Relaxed point defects in Ba3SiO (Pnma)

Each is one defect in a periodic cell, named by the atoms that it adds and removes. Nearby atoms may have rearranged, and its site needn't be the most stable one. Unless it was free, the lattice is the bulk crystal's, which may come from another functional.

La in place of one Ba atom (Ba35LaO12Si12, charge +1), loosely relaxed in r2SCAN+rVV10:
60
Lattice="7.5736 0 -7.5046 0 -10.6889 0 -7.5736 0 -15.0092" pbc="T T T"
O 0.012 -10.344 -22.459
O 0.01 -5.696 -22.459
La 0.256 -8.008 -21.952
Ba -1.639 -0.37 -20.357
Ba -1.593 -4.972 -20.326
Si -0.19 -8.012 -18.898
Si 0.251 -2.67 -18.866
O -3.766 -10.664 -18.759
O -3.764 -5.363 -18.76
Ba -3.889 -2.669 -18.22
Ba 1.613 -10.259 -17.159
Ba 1.57 -5.769 -17.196
Ba -2.185 -10.249 -16.577
Ba -2.227 -5.79 -16.56
Ba -0.145 -2.683 -15.609
Si -4.181 -8.028 -15.072
Si 3.493 -8.029 -15.11
O -0.028 -10.679 -15.024
O -0.027 -5.361 -15.025
Si -3.544 -2.662 -14.961
Ba 0.15 -8.007 -14.408
Ba -5.366 -4.946 -13.392
Ba 2.198 -4.899 -13.43
Ba 2.141 -0.457 -13.409
Ba -5.419 -0.418 -13.368
Ba -1.571 -4.914 -12.806
Ba -1.62 -0.446 -12.845
Ba 3.888 -8.02 -11.863
Ba -3.645 -8.023 -11.796
O 3.784 -10.687 -11.271
O 3.784 -5.351 -11.269
O -3.79 -5.344 -11.258
Si 0.275 -2.676 -11.328
O -3.791 -0.004 -11.258
Si -0.251 -8.017 -11.189
Ba -3.903 -2.673 -10.687
Ba 3.705 -2.672 -10.672
Ba 1.631 -10.272 -9.663
Ba 1.584 -5.76 -9.702
Ba -2.145 -10.264 -9.096
Ba 5.423 -10.225 -9.123
Ba -2.193 -5.772 -9.082
Ba 5.37 -5.806 -9.097
Ba -0.145 -2.683 -8.094
Si 3.515 -8.036 -7.58
O 0.013 -5.337 -7.497
O 0.01 -0.008 -7.496
Si -3.514 -2.662 -7.439
Si 4.131 -2.658 -7.41
Ba 0.138 -8.007 -6.93
Ba 2.209 -4.898 -5.94
Ba 2.152 -0.453 -5.914
Ba -1.629 -0.439 -5.352
Ba -1.58 -4.921 -5.311
Ba 3.938 -8.011 -4.349
Si -0.255 -8.017 -3.674
Si 0.243 -2.676 -3.744
Ba 1.632 -10.282 -2.186
Ba 1.586 -5.741 -2.22
Ba -0.107 -2.673 -0.506

La in place of one Ba atom (Ba35LaO12Si12, charge +1), relaxed in HSE06:
60
Lattice="7.5736 0 -7.5046 0 -10.6889 0 -7.5736 0 -15.0092" pbc="T T T"
O 0.014 -10.35 -22.456
O 0.013 -5.692 -22.453
La 0.242 -8.009 -21.96
Ba -1.637 -0.359 -20.352
Ba -1.597 -4.979 -20.326
Si -0.195 -8.01 -18.908
Si 0.258 -2.674 -18.876
O -3.772 -10.667 -18.759
O -3.771 -5.367 -18.762
Ba -3.898 -2.673 -18.213
Ba 1.617 -10.265 -17.167
Ba 1.579 -5.763 -17.193
Ba -2.187 -10.248 -16.578
Ba -2.238 -5.782 -16.554
Ba -0.15 -2.685 -15.607
Si -4.2 -8.027 -15.067
Si 3.489 -8.028 -15.118
O -0.024 -10.678 -15.029
O -0.025 -5.363 -15.03
Si -3.538 -2.66 -14.952
Ba 0.158 -8.007 -14.41
Ba -5.35 -4.948 -13.393
Ba 2.202 -4.901 -13.432
Ba 2.141 -0.455 -13.405
Ba -5.413 -0.41 -13.365
Ba -1.572 -4.919 -12.819
Ba -1.612 -0.44 -12.846
Ba 3.893 -8.02 -11.863
Ba -3.645 -8.023 -11.804
O 3.787 -10.686 -11.265
O 3.789 -5.35 -11.266
O -3.782 -5.344 -11.257
Si 0.279 -2.678 -11.336
O -3.783 -0.005 -11.259
Si -0.262 -8.018 -11.185
Ba -3.91 -2.672 -10.677
Ba 3.697 -2.671 -10.661
Ba 1.629 -10.27 -9.666
Ba 1.591 -5.758 -9.696
Ba -2.143 -10.261 -9.096
Ba 5.435 -10.207 -9.119
Ba -2.198 -5.771 -9.071
Ba 5.375 -5.823 -9.09
Ba -0.149 -2.687 -8.091
Si 3.507 -8.034 -7.582
O 0.013 -5.339 -7.497
O 0.008 -0.009 -7.497
Si -3.509 -2.661 -7.433
Si 4.133 -2.661 -7.4
Ba 0.146 -8.007 -6.927
Ba 2.209 -4.899 -5.949
Ba 2.149 -0.449 -5.918
Ba -1.579 -4.924 -5.318
Ba -1.622 -0.434 -5.345
Ba 3.929 -8.016 -4.36
Si 0.249 -2.68 -3.755
Si -0.261 -8.012 -3.671
Ba 1.626 -10.266 -2.185
Ba 1.588 -5.757 -2.208
Ba -0.123 -2.679 -0.52

La in place of one Ba atom (Ba35LaO12Si12, atomic moments summing to 0.3 μB), relaxed in HSE06:
60
Lattice="7.5736 0 -7.5046 0 -10.6889 0 -7.5736 0 -15.0092" pbc="T T T"
O 0.009 -10.354 -22.454
O 0.008 -5.691 -22.456
La 0.221 -8.011 -21.96
Ba -1.643 -0.374 -20.36
Ba -1.604 -4.975 -20.338
Si -0.188 -8.001 -18.884
Si 0.251 -2.683 -18.886
O -3.769 -10.664 -18.759
O -3.769 -5.367 -18.763
Ba -3.878 -2.672 -18.221
Ba 1.582 -5.763 -17.183
Ba 1.632 -10.256 -17.14
Ba -2.18 -10.25 -16.588
Ba -2.236 -5.773 -16.557
Ba -0.137 -2.682 -15.614
Si -4.184 -8.028 -15.087
Si 3.507 -8.031 -15.113
O -0.024 -10.68 -15.025
O -0.024 -5.36 -15.027
Si -3.55 -2.656 -14.952
Ba 0.137 -8.008 -14.413
Ba -5.349 -4.949 -13.398
Ba 2.208 -4.902 -13.433
Ba 2.14 -0.451 -13.396
Ba -5.416 -0.41 -13.357
Ba -1.625 -0.442 -12.861
Ba -1.578 -4.928 -12.825
Ba 3.877 -8.023 -11.854
Ba -3.67 -8.026 -11.797
O 3.787 -5.352 -11.268
O -3.785 -5.344 -11.261
Si 0.271 -2.683 -11.34
O -3.786 -0.005 -11.258
O 3.784 0.001 -11.264
Si -0.251 -8.012 -11.172
Ba -3.909 -2.672 -10.69
Ba 3.71 -2.674 -10.672
Ba 1.636 -10.271 -9.65
Ba 1.593 -5.759 -9.692
Ba -2.14 -10.263 -9.105
Ba 5.434 -10.215 -9.127
Ba -2.2 -5.77 -9.081
Ba 5.376 -5.816 -9.097
Ba -0.136 -2.685 -8.09
Si 3.522 -8.031 -7.591
O 0.012 -5.339 -7.499
O 0.008 -0.01 -7.495
Si -3.513 -2.656 -7.431
Si 4.125 -2.649 -7.396
Ba 0.132 -8.008 -6.927
Ba 2.214 -4.907 -5.949
Ba 2.145 -0.438 -5.904
Ba -1.636 -0.434 -5.362
Ba -1.588 -4.933 -5.329
Ba 3.929 -8.013 -4.351
Si 0.244 -2.688 -3.76
Si -0.255 -8.012 -3.663
Ba 1.641 -10.255 -2.163
Ba 1.594 -5.764 -2.2
Ba -0.103 -2.676 -0.514

One Ba vacancy (Ba35O12Si12), relaxed in r2SCAN+rVV10:
59
Lattice="7.5736 0 -7.5046 0 -10.6889 0 0 0 -22.5138" pbc="T T T"
Si 7.399 -2.672 -26.297
Ba 5.642 -10.549 -24.368
Ba 5.642 -5.485 -24.368
Si 3.878 -2.672 -22.56
Si 3.951 -8.017 -22.445
Ba 7.478 -8.017 -22.082
Ba 1.699 -10.169 -20.697
Ba 1.699 -5.864 -20.697
Ba 5.589 -4.921 -20.678
Ba 5.589 -0.424 -20.678
Ba 4.291 -8.017 -18.884
Ba 3.111 -2.672 -18.896
O 3.713 -5.34 -18.813
O 3.713 -0.004 -18.813
Si 0.019 -8.017 -18.539
Ba 5.594 -5.019 -16.872
Ba 5.594 -0.325 -16.872
Ba 1.921 -10.283 -16.847
Ba 1.921 -5.751 -16.847
Ba 0.153 -2.672 -15.48
Si 3.745 -8.017 -15.094
Si 3.718 -2.672 -15.065
O 0.014 -5.31 -14.969
O 7.522 -5.309 -15.034
O 0.014 -0.035 -14.969
O 7.522 -0.036 -15.034
Ba 7.137 -8.017 -14.918
Ba 1.876 -5.001 -13.064
Ba 1.876 -0.344 -13.064
Ba 5.717 -4.922 -13.048
Ba 5.717 -0.422 -13.048
Ba 3.887 -8.017 -11.77
Si 7.483 -8.017 -11.424
Si 0.058 -8.017 -11.212
O 3.831 -5.338 -11.195
Si 0.04 -2.672 -11.212
O 3.831 -0.006 -11.195
Ba 3.929 -2.672 -10.588
Ba 1.843 -10.286 -9.423
Ba 1.843 -5.747 -9.423
Ba 5.736 -10.16 -9.2
Ba 5.736 -5.874 -9.2
Ba 0.453 -2.672 -7.689
Si 3.542 -8.017 -7.551
Si 3.779 -2.672 -7.319
Ba 5.743 -4.902 -5.698
Ba 5.743 -0.442 -5.698
Ba 1.866 -10.566 -5.608
Ba 1.866 -5.468 -5.608
Ba 4.306 -8.017 -4.285
Si 0.041 -2.672 -3.853
O 3.792 -10.607 -3.768
O 3.792 -5.427 -3.768
Ba 3.526 -2.672 -3.502
Ba 1.868 -10.097 -1.865
Ba 1.868 -5.936 -1.865
Ba 0.435 -2.672 -0.429
O 0.044 -5.225 -0.055
O 0.044 -0.12 -0.055

One O vacancy (Ba36O11Si12, charge +2), loosely relaxed in r2SCAN+rVV10:
59
Lattice="7.5736 0 -7.5046 0 -10.6889 0 -7.5736 0 -15.0092" pbc="T T T"
Ba 0.091 -7.859 -21.891
Ba -1.598 -4.841 -20.297
Ba -1.684 -0.398 -20.233
Si 0.307 -2.648 -18.833
Si -0.283 -8.006 -18.673
Ba -3.955 -2.712 -18.161
Ba 1.588 -5.751 -17.191
Ba 1.64 -10.261 -17.123
Ba -2.209 -5.804 -16.552
Ba -2.171 -10.26 -16.539
Ba -0.127 -2.683 -15.587
Si -4.142 -8.064 -15.083
Si 3.51 -8.032 -15.099
O -0.013 -5.343 -15.015
O -0.001 0 -15.002
Si -3.51 -2.623 -14.937
Ba 0.155 -8.003 -14.453
Ba 2.204 -4.909 -13.459
Ba -5.333 -4.864 -13.414
Ba 2.163 -0.435 -13.412
Ba -5.353 -0.429 -13.309
Ba -1.573 -4.918 -12.811
Ba -1.58 -0.421 -12.836
Ba 3.85 -8.004 -11.883
Ba -3.675 -7.999 -11.809
O 3.784 -5.354 -11.258
O -3.779 -5.334 -11.257
Si 0.278 -2.682 -11.31
O -3.785 -0.019 -11.276
O 3.79 -10.668 -11.241
Si -0.276 -8.009 -11.207
Ba 3.677 -2.688 -10.708
Ba -3.85 -2.682 -10.639
Ba 1.584 -10.272 -9.681
Ba 1.579 -5.772 -9.704
Ba 5.359 -10.267 -9.205
Ba -2.161 -10.252 -9.103
Ba -2.2 -5.786 -9.055
Ba 5.334 -5.832 -9.102
Ba -0.15 -2.69 -8.062
Si 3.515 -8.066 -7.581
O 0.018 -5.349 -7.501
O 0.004 -0.004 -7.515
Si -3.506 -2.661 -7.417
Si 4.148 -2.628 -7.432
Ba 0.129 -8.01 -6.933
Ba 2.216 -4.885 -5.969
Ba 2.173 -0.43 -5.976
Ba -1.632 -0.43 -5.391
Ba -1.586 -4.94 -5.329
Ba 3.961 -7.98 -4.357
O 3.788 -5.346 -3.754
Si 0.289 -2.685 -3.845
O 3.789 -0.001 -3.754
Si -0.306 -8.042 -3.682
Ba 1.688 -10.297 -2.284
Ba 1.605 -5.851 -2.214
Ba -0.082 -2.828 -0.629
O 0.001 -5.344 -0.002

One O vacancy (Ba36O11Si12), relaxed in r2SCAN+rVV10:
59
Lattice="7.5736 0 -7.5046 0 -10.6889 0 -7.5736 0 -15.0092" pbc="T T T"
Ba 0.199 -7.936 -21.83
Ba -1.593 -4.891 -20.336
Ba -1.625 -0.517 -20.262
Si 0.322 -2.708 -18.82
Si -0.267 -8.022 -18.63
Ba -3.957 -2.678 -18.171
Ba 1.638 -10.277 -17.156
Ba 1.605 -5.755 -17.187
Ba -2.168 -10.272 -16.577
Ba -2.195 -5.763 -16.585
Ba -0.122 -2.682 -15.586
Si -4.051 -8.02 -15.078
Si 3.515 -8.03 -15.103
O 0.012 -5.341 -15.011
O 0 -0.002 -15.008
Si -3.462 -2.685 -14.945
Ba 0.13 -8.004 -14.465
Ba -5.355 -4.876 -13.426
Ba 2.199 -4.907 -13.433
Ba -5.35 -0.534 -13.384
Ba 2.145 -0.434 -13.412
Ba -1.611 -0.42 -12.854
Ba -1.583 -4.936 -12.839
Ba 3.849 -8.009 -11.86
Ba -3.669 -8.019 -11.829
O 3.78 -10.685 -11.261
O -3.769 -5.342 -11.259
O 3.772 -5.346 -11.255
Si 0.254 -2.671 -11.313
O -3.777 -0.004 -11.251
Si -0.251 -8.017 -11.2
Ba -3.847 -2.68 -10.652
Ba 3.669 -2.669 -10.683
Ba 1.613 -10.268 -9.659
Ba 1.584 -5.752 -9.675
Ba -2.143 -10.254 -9.101
Ba 5.352 -10.154 -9.128
Ba -2.197 -5.782 -9.081
Ba 5.358 -5.813 -9.089
Ba -0.128 -2.684 -8.048
Si 3.465 -8.003 -7.57
O 0.002 -10.686 -7.505
O -0.01 -5.347 -7.503
Si -3.513 -2.658 -7.409
Si 4.055 -2.667 -7.436
Ba 0.124 -8.006 -6.926
Ba 2.198 -4.926 -5.93
Ba 2.171 -0.416 -5.938
Ba -1.635 -0.411 -5.356
Ba -1.602 -4.934 -5.326
Ba 3.962 -8.011 -4.344
Si 0.272 -2.667 -3.887
O 3.789 -5.344 -3.753
O 3.789 0 -3.753
Si -0.32 -7.981 -3.691
Ba 1.629 -10.171 -2.251
Ba 1.597 -5.798 -2.18
Ba -0.194 -2.751 -0.686
O 0.002 -5.344 -0.001

One O vacancy (Ba36O11Si12, charge +1, atomic moments summing to 0.3 μB), relaxed in r2SCAN+rVV10:
59
Lattice="7.5736 0 -7.5046 0 -10.6889 0 -7.5736 0 -15.0092" pbc="T T T"
Ba 0.131 -7.888 -21.915
Ba -1.598 -4.875 -20.314
Ba -1.691 -0.433 -20.261
Si 0.289 -2.645 -18.843
Si -0.256 -8.028 -18.697
Ba -3.946 -2.702 -18.164
Ba 1.589 -5.762 -17.191
Ba 1.63 -10.262 -17.139
Ba -2.156 -10.267 -16.554
Ba -2.212 -5.79 -16.561
Ba -0.139 -2.684 -15.597
Si -4.107 -8.044 -15.09
Si 3.509 -8.027 -15.106
O -0.006 -5.344 -15.017
O 0.002 0 -15.005
Si -3.511 -2.639 -14.931
Ba 0.141 -8.002 -14.44
Ba -5.338 -4.887 -13.413
Ba 2.203 -4.909 -13.443
Ba 2.155 -0.443 -13.417
Ba -5.348 -0.448 -13.317
Ba -1.578 -4.92 -12.828
Ba -1.593 -0.428 -12.842
Ba 3.867 -8.008 -11.87
Ba -3.667 -8.003 -11.832
O 3.781 -5.352 -11.258
O -3.777 -5.339 -11.259
Si 0.273 -2.68 -11.32
O -3.78 -0.014 -11.268
O 3.783 -10.677 -11.249
Si -0.268 -8.01 -11.196
Ba 3.671 -2.688 -10.685
Ba -3.863 -2.683 -10.646
Ba 1.596 -10.263 -9.676
Ba 1.581 -5.771 -9.689
Ba 5.353 -10.244 -9.2
Ba -2.152 -10.248 -9.099
Ba -2.199 -5.782 -9.073
Ba 5.341 -5.804 -9.104
Ba -0.138 -2.689 -8.076
Si 3.515 -8.051 -7.585
O 0.01 -5.347 -7.499
O 0.002 -0.002 -7.512
Si -3.506 -2.663 -7.41
Si 4.112 -2.648 -7.427
Ba 0.143 -8.007 -6.919
Ba 2.217 -4.902 -5.956
Ba 2.161 -0.424 -5.962
Ba -1.626 -0.43 -5.377
Ba -1.585 -4.929 -5.325
Ba 3.951 -7.989 -4.353
O 3.789 -5.346 -3.754
Si 0.261 -2.663 -3.821
O 3.789 -0.001 -3.754
Si -0.285 -8.047 -3.673
Ba 1.696 -10.258 -2.257
Ba 1.603 -5.816 -2.204
Ba -0.125 -2.803 -0.603
O 0.003 -5.346 -0.002

N in place of one O atom (Ba36NO11Si12, charge -1), loosely relaxed in r2SCAN+rVV10:
60
Lattice="7.5736 0 -7.5046 0 -10.6889 0 -7.5736 0 -15.0092" pbc="T T T"
Ba 0.158 -8.05 -21.875
Ba -1.586 -4.947 -20.355
Ba -1.585 -0.48 -20.364
Si 0.265 -2.736 -18.793
Si -0.258 -8.013 -18.633
Ba -3.904 -2.656 -18.199
Ba 1.637 -10.281 -17.172
Ba 1.595 -5.762 -17.194
Ba -2.148 -10.268 -16.639
Ba -2.171 -5.745 -16.618
Ba -0.13 -2.678 -15.553
Si -3.999 -8.006 -15.06
Si 3.532 -8.023 -15.08
O -0.002 -10.685 -15.015
O -7.569 -5.355 -15.01
O 0.018 -5.345 -15.003
Si -3.49 -2.712 -14.945
Ba 0.113 -8.01 -14.454
Ba -5.415 -0.461 -13.464
Ba -5.393 -4.921 -13.434
Ba 2.188 -4.927 -13.415
Ba 2.139 -0.429 -13.41
Ba -1.659 -0.422 -12.882
Ba -1.595 -4.942 -12.84
Ba -3.668 -8.029 -11.807
Ba 3.918 -8.025 -11.798
O -3.78 -5.351 -11.257
O 3.785 -5.341 -11.261
Si 0.248 -2.67 -11.334
O 3.762 -0.011 -11.3
O -3.761 -10.683 -11.218
Si -0.241 -8.023 -11.182
Ba -3.913 -2.668 -10.715
Ba 3.676 -2.664 -10.708
Ba 1.604 -5.752 -9.675
Ba 1.664 -10.271 -9.631
Ba -2.132 -10.269 -9.111
Ba 5.417 -10.225 -9.051
Ba -2.185 -5.764 -9.102
Ba 5.394 -5.763 -9.079
Ba -0.108 -2.678 -8.06
Si 3.493 -7.984 -7.571
O -0.014 -5.345 -7.516
Si 4.004 -2.682 -7.457
O 0.003 -0.004 -7.501
Si -3.529 -2.668 -7.439
Ba 0.138 -8.01 -6.962
Ba 2.173 -4.949 -5.898
Ba 2.155 -0.431 -5.891
Ba -1.588 -4.931 -5.323
Ba -1.638 -0.417 -5.347
Ba 3.915 -8.037 -4.317
Si 0.264 -2.675 -3.882
O 3.791 -5.346 -3.755
O 3.785 -0.002 -3.756
Si -0.256 -7.959 -3.727
Ba 1.594 -5.742 -2.166
Ba 1.593 -10.203 -2.147
Ba -0.151 -2.65 -0.638
N 0 -0.008 -0.004

N in place of one O atom (Ba36NO11Si12, charge +1), loosely relaxed in r2SCAN+rVV10:
60
Lattice="7.5736 0 -7.5046 0 -10.6889 0 -7.5736 0 -15.0092" pbc="T T T"
Ba 0.146 -7.821 -21.912
N 0.214 -2.509 -20.538
Ba -1.571 -4.676 -20.356
Ba -1.678 -0.51 -20.3
Si 0.316 -2.502 -18.761
Si -0.22 -7.936 -18.709
Ba -4.044 -2.66 -18.172
Ba 1.628 -5.717 -17.173
Ba 1.651 -10.191 -17.148
Ba -2.144 -10.286 -16.631
Ba -2.224 -5.722 -16.595
Ba -0.055 -2.629 -15.646
Si -4.093 -8.036 -15.144
Si 3.508 -7.978 -15.122
O -0.026 -5.292 -15.056
O 0.005 -10.635 -15.034
Si -3.467 -2.577 -14.975
Ba 0.093 -7.956 -14.487
Ba 2.152 -4.872 -13.443
Ba -5.483 -4.647 -13.368
Ba 2.121 -0.386 -13.427
Ba -5.385 -0.502 -13.322
Ba -1.64 -4.865 -12.899
Ba -1.634 -0.363 -12.904
Ba 3.841 -7.961 -11.884
Ba -3.735 -7.928 -11.903
O -3.781 -10.668 -11.272
O 3.761 -10.617 -11.273
O -3.791 -5.267 -11.274
O 3.755 -5.31 -11.284
Si 0.219 -2.635 -11.345
Si -0.282 -7.956 -11.235
Ba 3.665 -2.655 -10.748
Ba -3.727 -2.627 -10.604
Ba 1.576 -10.231 -9.704
Ba 1.567 -5.716 -9.715
Ba 5.338 -10.238 -9.264
Ba -2.143 -10.163 -9.157
Ba -2.183 -5.755 -9.126
Ba 5.336 -5.788 -9.141
Ba -0.103 -2.638 -8.07
Si 3.515 -8.03 -7.621
O 7.545 -5.351 -7.555
O -0.008 -10.626 -7.546
O 0.005 -5.312 -7.531
Si 4.041 -2.602 -7.491
Si -3.534 -2.624 -7.392
Ba 0.153 -7.959 -6.928
Ba 2.21 -4.876 -5.971
Ba 2.164 -0.35 -5.986
Ba -1.617 -4.901 -5.378
Ba -1.656 -0.361 -5.447
Ba 4.042 -7.939 -4.386
Si 0.221 -2.608 -3.931
O 3.744 -10.656 -3.785
O 3.777 -5.288 -3.789
Si -0.316 -8.016 -3.689
Ba 1.717 -10.182 -2.293
Ba 1.607 -5.819 -2.226
Ba -0.138 -2.799 -0.648

N in place of one O atom (Ba36NO11Si12, atomic moments summing to 0.3 μB), loosely relaxed in r2SCAN+rVV10:
60
Lattice="7.5736 0 -7.5046 0 -10.6889 0 -7.5736 0 -15.0092" pbc="T T T"
Ba 0.178 -7.857 -21.955
N 0.204 -2.583 -20.519
Ba -1.556 -4.722 -20.368
Ba -1.643 -0.523 -20.342
Si -0.205 -7.949 -18.738
Si 0.271 -2.57 -18.732
Ba -3.98 -2.656 -18.179
Ba 1.625 -5.721 -17.181
Ba 1.65 -10.187 -17.147
Ba -2.145 -10.279 -16.644
Ba -2.197 -5.706 -16.61
Ba -0.062 -2.627 -15.645
Si -4.061 -8.007 -15.164
Si 3.51 -7.972 -15.112
O 0.006 -10.625 -15.036
O -0.011 -5.298 -15.044
Si -3.478 -2.59 -14.963
Ba 0.096 -7.954 -14.478
Ba 2.156 -4.869 -13.441
Ba -5.492 -4.667 -13.384
Ba 2.116 -0.381 -13.422
Ba -5.466 -0.561 -13.278
Ba -1.654 -4.868 -12.906
Ba -1.666 -0.359 -12.927
Ba 3.853 -7.953 -11.885
Ba -3.753 -7.943 -11.924
O -3.779 -10.659 -11.267
O 3.757 -10.615 -11.276
O -3.796 -5.274 -11.272
O 3.756 -5.301 -11.285
Si 0.206 -2.623 -11.35
Si -0.28 -7.954 -11.233
Ba 3.664 -2.635 -10.736
Ba -3.757 -2.625 -10.616
Ba 1.579 -10.22 -9.697
Ba 1.571 -5.71 -9.705
Ba -2.145 -10.157 -9.157
Ba 5.34 -10.194 -9.233
Ba -2.187 -5.757 -9.126
Ba 5.342 -5.759 -9.126
Ba -0.103 -2.635 -8.07
Si 3.502 -8.007 -7.612
O -0.01 -10.625 -7.541
O -0.005 -5.309 -7.529
Si 4.009 -2.614 -7.494
Si -3.535 -2.62 -7.4
Ba 0.145 -7.958 -6.926
Ba 2.21 -4.875 -5.96
Ba 2.163 -0.359 -5.971
Ba -1.613 -4.888 -5.368
Ba -1.656 -0.363 -5.431
Ba 4.048 -7.947 -4.375
Si 0.244 -2.603 -3.93
O 3.774 -10.657 -3.799
O 3.789 -5.29 -3.792
Si -0.31 -7.998 -3.689
Ba 1.712 -10.186 -2.28
Ba 1.612 -5.78 -2.229
Ba -0.152 -2.748 -0.63
O -0.016 -5.348 -0.081

P in place of one O atom (Ba36O11PSi12, charge -1), relaxed in r2SCAN+rVV10:
60
Lattice="7.5736 0 -7.5046 0 -10.6889 0 -7.5736 0 -15.0092" pbc="T T T"
Ba 0.278 -7.841 -21.658
Ba -1.625 -4.844 -20.35
Ba -1.611 -0.658 -20.095
Si 0.37 -2.814 -18.732
Si -0.301 -8.033 -18.495
Ba -4.06 -2.661 -18.136
Ba 1.628 -10.298 -17.182
Ba 1.615 -5.77 -17.192
Ba -2.149 -5.698 -16.627
Ba -2.203 -10.253 -16.537
Ba -0.088 -2.674 -15.54
Si 3.516 -8.028 -15.115
O -0.007 -10.675 -15.015
Si -3.961 -7.952 -15.027
O 0.049 -5.336 -15.001
Si -3.372 -2.754 -14.946
Ba 0.1 -7.998 -14.495
Ba 2.161 -0.414 -13.458
Ba 2.187 -4.916 -13.431
Ba -5.353 -4.816 -13.435
Ba -5.152 -0.557 -13.407
Ba -1.576 -4.955 -12.843
Ba -1.554 -0.414 -12.814
Ba 3.842 -7.99 -11.893
Ba -3.617 -8.013 -11.778
O 3.707 -10.674 -11.338
O -3.759 -5.344 -11.263
O 3.758 -5.344 -11.255
Si 0.252 -2.675 -11.308
Si -0.244 -8.011 -11.209
O -3.706 -0.011 -11.179
Ba 3.623 -2.673 -10.737
Ba -3.842 -2.697 -10.636
Ba 1.555 -10.275 -9.699
Ba 1.575 -5.728 -9.675
Ba -2.158 -10.273 -9.062
Ba 5.153 -10.123 -9.107
Ba 5.351 -5.872 -9.08
Ba -2.187 -5.772 -9.092
Ba -0.095 -2.689 -8.029
Si 3.374 -7.931 -7.565
P 7.569 -10.683 -7.5
O -0.051 -5.348 -7.518
Si 3.944 -2.732 -7.492
O 0.008 -0.012 -7.501
Si -3.513 -2.658 -7.404
Ba 0.089 -8.012 -6.983
Ba 2.199 -0.43 -5.972
Ba 2.137 -4.987 -5.882
Ba -1.618 -4.919 -5.326
Ba -1.628 -0.383 -5.333
Ba 4.038 -8.024 -4.363
Si 0.285 -2.656 -4.004
Si -0.372 -7.875 -3.79
O 3.78 -10.683 -3.748
O 3.785 -5.332 -3.75
Ba 1.598 -10.024 -2.406
Ba 1.611 -5.839 -2.161
Ba -0.296 -2.832 -0.842
O -0.002 -5.34 -0.005

P in place of one O atom (Ba36O11PSi12, charge +1), relaxed in r2SCAN+rVV10:
60
Lattice="7.5736 0 -7.5046 0 -10.6889 0 -7.5736 0 -15.0092" pbc="T T T"
Ba -0.336 -7.59 -21.524
Ba -1.705 -4.652 -20.263
Ba -1.485 -0.326 -20.232
Si 0.341 -2.677 -18.775
O -3.67 -0.03 -18.841
O -3.824 -5.342 -18.645
Si -0.442 -8.028 -18.329
Ba -4.024 -2.702 -18.124
Ba 1.506 -5.736 -17.151
Ba 1.562 -10.366 -17.134
Ba -2.336 -10.385 -16.496
Ba -2.42 -5.988 -16.404
Ba -0.197 -2.754 -15.536
Si 3.481 -8.067 -15.158
P -6.746 -10.055 -15.08
Si -4.848 -8.53 -15.119
O -0.076 -5.41 -14.986
O -0.05 -0.051 -14.986
Si -3.423 -2.993 -14.943
Ba 0.245 -8.043 -14.507
Ba -5.415 -4.95 -13.353
Ba 2.194 -4.877 -13.426
Ba 2.183 -0.448 -13.441
Ba -5.067 -0.884 -13.226
Ba -1.503 -0.39 -12.762
Ba -1.545 -4.954 -12.74
Ba 3.907 -7.968 -11.936
Ba -3.814 -8.101 -11.791
O 3.833 -10.611 -11.311
O 3.759 -5.291 -11.286
Si 0.331 -2.678 -11.335
Si -0.324 -8.026 -11.237
O -3.799 -5.416 -11.229
O -3.694 -0.044 -11.143
Ba 3.765 -2.597 -10.714
Ba -3.79 -2.763 -10.528
Ba 1.659 -10.217 -9.734
Ba 1.601 -5.757 -9.722
Ba 5.506 -10.034 -9.257
Ba -2.13 -10.272 -9.08
Ba -2.213 -5.852 -9.078
Ba 5.323 -5.658 -9.118
Ba -0.068 -2.695 -8.102
Si 3.569 -8.003 -7.56
O 0.035 -5.339 -7.555
O 0.112 -0.025 -7.551
O 7.53 -5.156 -7.477
Si 4.142 -2.686 -7.473
Si -3.48 -2.651 -7.378
Ba 0.192 -8.015 -7.039
Ba 2.383 -0.43 -6.159
Ba 2.149 -4.934 -5.902
Ba -1.585 -0.423 -5.461
Ba -1.625 -4.9 -5.398
Ba 3.885 -7.964 -4.309
Si -0.395 -7.783 -3.918
Si 0.226 -2.668 -3.861
Ba 1.493 -10.197 -2.912
Ba 1.472 -5.849 -2.106
Ba -0.041 -2.61 -0.601

P in place of one O atom (Ba36O11PSi12, atomic moments summing to 0.3 μB), relaxed in r2SCAN+rVV10:
60
Lattice="7.5736 0 -7.5046 0 -10.6889 0 -7.5736 0 -15.0092" pbc="T T T"
Ba -0.339 -7.639 -21.503
Ba -1.697 -4.674 -20.284
Ba -1.509 -0.379 -20.186
Si 0.322 -2.745 -18.753
O -3.699 -0.024 -18.805
O -3.837 -5.328 -18.667
Si -0.441 -8.027 -18.327
Ba -4.046 -2.69 -18.101
Ba 1.569 -5.758 -17.166
Ba 1.579 -10.307 -17.139
Ba -2.36 -10.288 -16.45
Ba -2.243 -5.833 -16.486
Ba -0.132 -2.68 -15.543
P -6.971 -10.203 -15.065
Si 3.509 -8.06 -15.139
O -0.031 -10.687 -14.982
Si -4.955 -8.66 -15.041
O 0.016 -5.337 -14.999
Si -3.379 -2.935 -14.922
Ba 0.206 -7.999 -14.465
Ba -5.362 -5.004 -13.394
Ba 2.207 -4.864 -13.429
Ba 2.186 -0.419 -13.439
Ba -5.137 -0.876 -13.217
Ba -1.526 -4.965 -12.767
Ba -1.531 -0.397 -12.793
Ba -3.756 -8.091 -11.914
Ba 3.91 -7.962 -11.927
O 3.82 -10.617 -11.329
O 3.776 -5.292 -11.284
Si 0.327 -2.656 -11.337
Si -0.264 -8.03 -11.192
O -3.782 -5.398 -11.238
O -3.693 -0.029 -11.161
Ba 3.759 -2.606 -10.738
Ba -3.803 -2.752 -10.564
Ba 1.653 -10.244 -9.73
Ba 1.61 -5.742 -9.717
Ba 5.458 -10.049 -9.244
Ba -2.122 -10.246 -9.109
Ba -2.183 -5.867 -9.126
Ba 5.357 -5.685 -9.132
Ba -0.077 -2.693 -8.106
O 0.036 -5.334 -7.557
Si 3.555 -7.989 -7.532
O 7.545 -5.211 -7.483
Si 4.105 -2.69 -7.477
O 0.108 -0.026 -7.544
Si -3.481 -2.641 -7.398
Ba 0.179 -8.013 -7.045
Ba 2.361 -0.441 -6.128
Ba 2.125 -4.924 -5.867
Ba -1.593 -0.416 -5.467
Ba -1.609 -4.911 -5.396
Ba 3.866 -7.961 -4.277
Si -0.384 -7.781 -3.909
Si 0.218 -2.671 -3.883
Ba 1.463 -10.216 -2.861
Ba 1.52 -5.911 -2.077
Ba -0.085 -2.658 -0.629
